Relaxed point defects in Hf8N5 (P-4m2)

Each is one defect in a periodic cell, named by the atoms that it adds and removes. Nearby atoms may have rearranged, and its site needn't be the most stable one. Unless it was free, the lattice is the bulk crystal's, which may come from another functional.

O in place of one N atom (Hf40N24O), relaxed in r2SCAN:
65
Lattice="4.4991 -8.9982 0 8.9982 4.4991 0 -4.4991 -8.9982 9.1537" pbc="T T T"
N 6.751 -6.746 0.006
N 4.507 -4.496 0
N 9.002 -4.493 0.008
N 11.255 -2.251 0.002
N 6.757 -2.237 0.001
N 0.001 0 0.002
N 4.501 0.001 0.001
N 6.747 2.252 0.002
Hf 4.505 -6.748 0.105
Hf 8.995 -6.746 0.107
Hf 4.508 -2.247 0.097
Hf 9.004 -2.242 0.101
Hf 8.999 2.251 0.093
N 0.003 -2.253 2.25
Hf 8.999 0.003 2.243
Hf 4.528 -8.999 2.259
Hf 2.261 -6.744 2.347
N 4.505 -6.75 2.259
Hf 6.752 -6.747 2.322
N 9.002 -6.746 2.26
Hf 11.247 -6.744 2.347
Hf 4.538 -4.501 2.26
Hf 8.977 -4.496 2.262
Hf 2.255 -2.279 2.337
N 4.505 -2.248 2.252
Hf 6.752 -2.218 2.344
N 9.008 -2.243 2.252
Hf 4.468 0.004 2.26
Hf 4.503 -11.251 4.48
Hf 0 -6.738 4.48
Hf 4.474 -6.745 4.495
Hf 9.032 -6.745 4.494
Hf 4.504 -2.249 4.484
N 2.258 -11.245 4.576
N 2.243 -6.748 4.576
O 6.751 -6.749 4.581
N 2.253 -2.258 4.576
N 6.748 -2.239 4.583
Hf 2.258 -13.493 4.68
Hf 2.254 -8.995 4.673
Hf 6.755 -9.031 4.661
Hf 2.25 -4.498 4.681
Hf 6.755 -4.464 4.662
Hf 2.277 -11.242 6.812
Hf 6.755 -11.243 6.809
Hf -2.247 -6.751 6.815
Hf 2.225 -6.746 6.811
Hf 6.755 -6.746 6.837
Hf 0.005 -13.477 6.898
N 2.255 -13.495 6.907
Hf 4.5 -13.493 6.913
N -2.248 -8.997 6.898
Hf -0.003 -9.024 6.895
N 2.252 -8.993 6.902
Hf 4.508 -8.966 6.892
N 6.756 -8.996 6.894
N 2.25 -4.495 6.908
Hf 4.504 -4.524 6.897
Hf 6.756 -8.999 9.049
Hf 2.255 -13.488 9.063
Hf 6.751 -13.496 9.058
Hf -2.247 -9.002 9.058
Hf 2.251 -8.991 9.052
N 4.502 -8.993 9.147
N -2.241 -11.255 9.15

One Hf vacancy (Hf39N25), relaxed in r2SCAN:
64
Lattice="4.4991 -8.9982 0 8.9982 4.4991 0 -4.4991 -8.9982 9.1537" pbc="T T T"
N 6.725 -6.775 0.017
N 4.495 -4.518 0.018
N 6.756 -2.252 0.005
N 11.271 -2.28 0.016
N 2.219 -2.218 0.016
N 9.003 0.023 0.025
N 6.773 2.273 0.02
Hf 4.494 -6.791 0.142
Hf 9.001 -6.75 0.086
Hf 9.013 -2.259 0.101
Hf 4.487 -2.245 0.096
Hf 8.999 2.297 0.151
N 8.999 -6.752 2.247
Hf 9.013 -4.513 2.225
Hf 4.486 0.009 2.224
Hf 2.271 -6.809 2.345
Hf 6.73 -6.781 2.339
N 4.5 -6.739 2.261
Hf 11.269 -6.714 2.345
Hf 4.476 -4.465 2.264
N 9.002 -2.274 2.251
N -0.003 -2.248 2.261
Hf 2.226 -2.182 2.348
N 4.496 -2.225 2.254
Hf 6.749 -2.25 2.347
Hf 9.019 -0.028 2.269
Hf 4.5 -11.184 4.433
Hf 4.501 -6.793 4.434
Hf 0.007 -6.762 4.478
N 2.278 -6.798 4.55
Hf 9.001 -6.754 4.481
Hf 4.489 -2.245 4.482
N 2.273 -11.218 4.564
N 6.718 -11.198 4.557
N 6.73 -6.786 4.551
Hf 2.225 -4.498 4.633
N 6.748 -2.243 4.564
Hf 2.276 -13.487 4.664
Hf 2.182 -9.009 4.729
Hf 6.817 -8.987 4.734
Hf 6.751 -4.509 4.652
Hf 2.266 -11.254 6.814
Hf 6.737 -11.251 6.794
Hf -2.259 -6.75 6.782
Hf 2.264 -6.745 6.786
Hf 6.737 -6.743 6.8
Hf 4.49 -4.488 6.808
Hf 0.003 -13.49 6.922
N 2.253 -13.505 6.899
Hf 4.498 -13.525 6.895
N -2.26 -8.996 6.899
Hf 0.001 -9.008 6.903
N 2.269 -8.994 6.923
Hf 4.506 -8.987 6.928
N 6.741 -9 6.93
N 2.248 -4.498 6.892
Hf 6.779 -13.502 9.022
Hf -2.283 -8.994 9.024
N 4.498 -4.496 9.03
Hf 2.235 -13.502 9.051
N 4.493 -13.504 9.147
Hf 2.261 -8.997 9.062
Hf 6.752 -8.994 9.086
N 0.003 -8.995 9.15

One N vacancy (Hf40N24), relaxed in r2SCAN:
64
Lattice="4.4991 -8.9982 0 8.9982 4.4991 0 -4.4991 -8.9982 9.1537" pbc="T T T"
N 4.501 -8.995 0.002
N 4.501 -4.5 0
N 11.25 -2.248 0.01
N 4.494 0.005 0
N 8.997 0.001 0
N 6.752 2.243 0.012
Hf 4.471 -6.755 0.11
Hf 9.028 -6.745 0.11
Hf 8.997 -2.262 0.089
Hf 4.497 -2.247 0.085
Hf 9.002 2.262 0.1
Hf 4.558 -8.992 2.237
Hf 4.555 -4.508 2.231
Hf 8.945 -4.504 2.231
N 4.499 -2.251 2.239
N 9.004 -2.25 2.242
Hf 4.434 0.006 2.231
Hf 9.002 -0.002 2.24
N 4.507 -6.75 2.275
N 8.995 -6.748 2.271
N -0.008 -2.253 2.252
Hf 2.248 -2.277 2.347
Hf 6.745 -2.221 2.336
Hf 2.267 -6.761 2.351
Hf 6.749 -6.749 2.426
Hf 11.235 -6.734 2.352
Hf 4.494 -11.249 4.478
Hf 0.011 -6.744 4.468
Hf 4.507 -6.75 4.496
Hf 8.998 -6.747 4.487
Hf 4.486 -2.251 4.469
N 6.744 -2.241 4.536
N 2.244 -11.243 4.575
N 2.26 -6.753 4.574
N 6.754 -6.749 4.617
N 2.242 -2.263 4.577
Hf 2.248 -13.493 4.658
Hf 2.249 -8.998 4.686
Hf 6.749 -9.012 4.684
Hf 2.252 -4.506 4.674
Hf 6.751 -4.486 4.666
Hf -2.25 -6.745 6.724
Hf 2.241 -11.259 6.8
Hf 6.72 -11.256 6.805
Hf 2.275 -6.746 6.803
Hf 6.759 -6.737 6.811
Hf 0.005 -13.56 6.92
Hf 4.493 -13.558 6.914
N 2.249 -13.501 6.877
N -2.251 -8.991 6.886
N 2.25 -9.003 6.901
Hf 4.502 -9.003 6.912
N 6.752 -8.995 6.909
Hf -0.009 -8.937 6.919
N 2.252 -4.502 6.905
Hf 4.506 -4.44 6.922
Hf 2.247 -13.467 9.04
Hf -2.247 -9.026 9.048
N 4.496 -13.5 9.149
Hf 6.748 -13.498 9.061
N -2.254 -11.249 9.147
N 2.254 -11.25 9.137
Hf 2.237 -8.994 9.053
Hf 6.76 -9.005 9.062
